Relaxed surfaces of In2PdLi (Fm-3m)

Miller indices refer to the conventional cell with roughly a = 6.5 Å. A slab's termination, or an adsorbate's site, needn't be the most stable one. Unless it was free, the lattice is the bulk crystal's, which may come from another functional.

A (110) slab (14 In, 7 Li and 7 Pd atoms), relaxed in r2SCAN+rVV10:
28
Lattice="4.6093 0 0 0 6.5185 0 0 0 28.1679" pbc="T T F"
Li 0 3.259 6.289
In 2.305 1.639 7.095
In 2.305 4.879 7.095
Pd 0 0 7.299
In 0 1.711 9.366
In 0 4.807 9.366
Li 2.305 0 9.478
Pd 2.305 3.259 9.65
Li 0 3.259 11.73
Pd 0 0 11.766
In 2.305 1.594 11.803
In 2.305 4.924 11.803
Li 2.305 0 14.084
In 0 1.635 14.084
Pd 2.305 3.259 14.084
In 0 4.884 14.084
Pd 0 0 16.402
In 2.305 1.594 16.365
Li 0 3.259 16.438
In 2.305 4.924 16.365
Pd 2.305 3.259 18.518
Li 2.305 0 18.69
In 0 1.711 18.802
In 0 4.807 18.802
Pd 0 0 20.869
In 2.305 1.639 21.073
In 2.305 4.879 21.073
Li 0 3.259 21.879

A (111) slab (16 In, 8 Li and 8 Pd atoms), relaxed in r2SCAN+rVV10:
32
Lattice="4.6093 0 0 0 7.9835 0 0 0 29.3939" pbc="T T F"
Li 0 2.667 7.164
In 2.305 1.196 8.097
In 0 5.391 8.084
Pd 2.305 3.905 9.035
Pd 0 0.011 9.184
In 2.305 6.594 9.803
In 0 2.654 9.989
Li 2.305 1.248 10.941
Li 0 5.37 10.977
In 2.305 3.969 11.795
In 0 0 11.917
Pd 2.305 6.603 12.787
Pd 0 2.688 12.855
In 2.305 1.303 13.738
In 0 5.339 13.77
Li 2.305 3.974 14.612
Li 0 0.018 14.782
In 2.305 6.637 15.624
In 0 2.689 15.655
Pd 2.305 1.304 16.539
Pd 0 5.372 16.607
In 2.305 3.992 17.477
In 0 0.023 17.599
Li 2.305 6.605 18.417
Li 0 2.744 18.453
In 2.305 1.338 19.405
In 0 5.381 19.591
Pd 2.305 3.981 20.21
Pd 0 0.087 20.359
In 0 2.796 21.297
In 2.305 6.584 21.31
Li 2.305 1.325 22.23

A (331) slab (28 In, 14 Li and 14 Pd atoms), relaxed in r2SCAN+rVV10 with the first 22 atoms held:
56
Lattice="9.2186 0 0 2.3046 10.0457 0 0 0 24.8082" pbc="T T F"
In 2.305 8.988 10.535
In 6.914 8.988 10.535
Pd 4.609 7.402 10.909
Pd 9.219 7.402 10.909
In 2.305 5.816 11.282
In 6.914 5.816 11.282
Li 4.609 4.23 11.656
Li 9.219 4.23 11.656
In 2.305 2.644 12.03
In 6.914 2.644 12.03
Pd 4.609 1.057 12.404
Pd 9.219 1.057 12.404
In 4.609 9.517 12.778
In 9.219 9.517 12.778
Li 2.305 7.931 13.152
Li 6.914 7.931 13.152
In 4.609 6.345 13.526
In 9.219 6.345 13.526
Pd 2.305 4.759 13.9
Pd 6.914 4.759 13.9
In 4.609 3.172 14.273
In 9.219 3.172 14.273
Li 4.607 3.18 7.089
In 2.232 1.574 7.473
In 6.981 1.575 7.468
Pd 4.608 0.049 8.112
Li 6.917 6.725 8.076
Li 2.298 6.782 8.146
Pd 2.299 10.022 8.115
In 4.627 8.495 8.191
In 9.199 8.482 8.189
In 9.219 5.293 8.928
In 4.607 5.366 8.98
Pd 2.337 3.78 9.436
Pd 6.88 3.78 9.447
In 9.217 2.259 9.598
In 4.609 2.186 9.77
Li 2.275 0.562 10.176
Li 6.941 0.557 10.168
Li 2.334 1.553 14.632
Li 6.886 1.558 14.641
In 2.305 9.974 15.038
In 6.916 9.901 15.21
Pd 4.577 8.38 15.372
Pd 9.253 8.381 15.361
In 2.307 6.795 15.828
In 6.914 6.867 15.881
In 2.287 3.666 16.617
In 6.934 3.679 16.619
Pd 4.615 2.139 16.693
Pd 9.22 2.066 16.696
Li 4.616 5.378 16.662
Li 9.215 5.436 16.732
In 2.378 0.541 17.335
In 6.847 0.54 17.34
Li 2.307 8.98 17.72

A (210) slab (32 In, 16 Li and 16 Pd atoms), relaxed in r2SCAN+rVV10:
64
Lattice="6.5185 0 0 0 14.5759 0 0 0 26.0007" pbc="T T F"
Li 3.259 0.089 7.048
Li 0 2.392 7.389
Li 3.259 9.661 7.463
Pd 0 14.157 7.622
In 1.754 12.156 7.837
In 4.764 12.156 7.837
In 1.514 4.98 7.98
In 5.005 4.98 7.98
Pd 0 10.156 8.738
Pd 3.259 3.001 8.818
In 1.623 7.919 9.096
In 4.895 7.919 9.096
In 1.648 0.802 9.309
In 4.871 0.802 9.309
Li 0 13.05 10.026
Li 3.259 5.817 10.144
Pd 3.259 13.182 10.23
Pd 0 5.919 10.343
In 1.726 10.866 10.685
In 4.792 10.866 10.685
In 1.55 3.639 10.835
In 4.969 3.639 10.835
Li 0 8.678 11.355
Li 3.259 1.435 11.522
Pd 3.259 8.677 11.503
Pd 0 1.43 11.605
In 1.596 13.843 12.272
In 4.923 13.843 12.272
In 1.674 6.582 12.371
In 4.844 6.582 12.371
Pd 0 11.641 12.899
Li 3.259 11.637 12.921
Li 0 4.397 13.079
Pd 3.259 4.392 13.102
In 1.585 9.451 13.63
In 4.934 9.451 13.63
In 1.663 2.19 13.729
In 4.855 2.19 13.729
Pd 3.259 0.028 14.396
Li 0 0.023 14.478
Pd 0 7.357 14.498
Li 3.259 7.356 14.646
In 1.709 12.395 15.166
In 4.809 12.395 15.166
In 1.533 5.168 15.316
In 4.985 5.168 15.316
Pd 3.259 10.115 15.658
Pd 0 2.852 15.771
Li 0 10.217 15.857
Li 3.259 2.983 15.975
In 1.611 0.655 16.692
In 4.907 0.655 16.692
In 1.636 8.114 16.904
In 4.882 8.114 16.904
Pd 0 13.032 17.183
Pd 3.259 5.877 17.262
In 1.745 11.053 18.02
In 4.773 11.053 18.02
In 1.505 3.877 18.164
In 5.014 3.877 18.164
Pd 3.259 1.877 18.379
Li 0 6.373 18.538
Li 3.259 13.642 18.612
Li 0 1.369 18.952
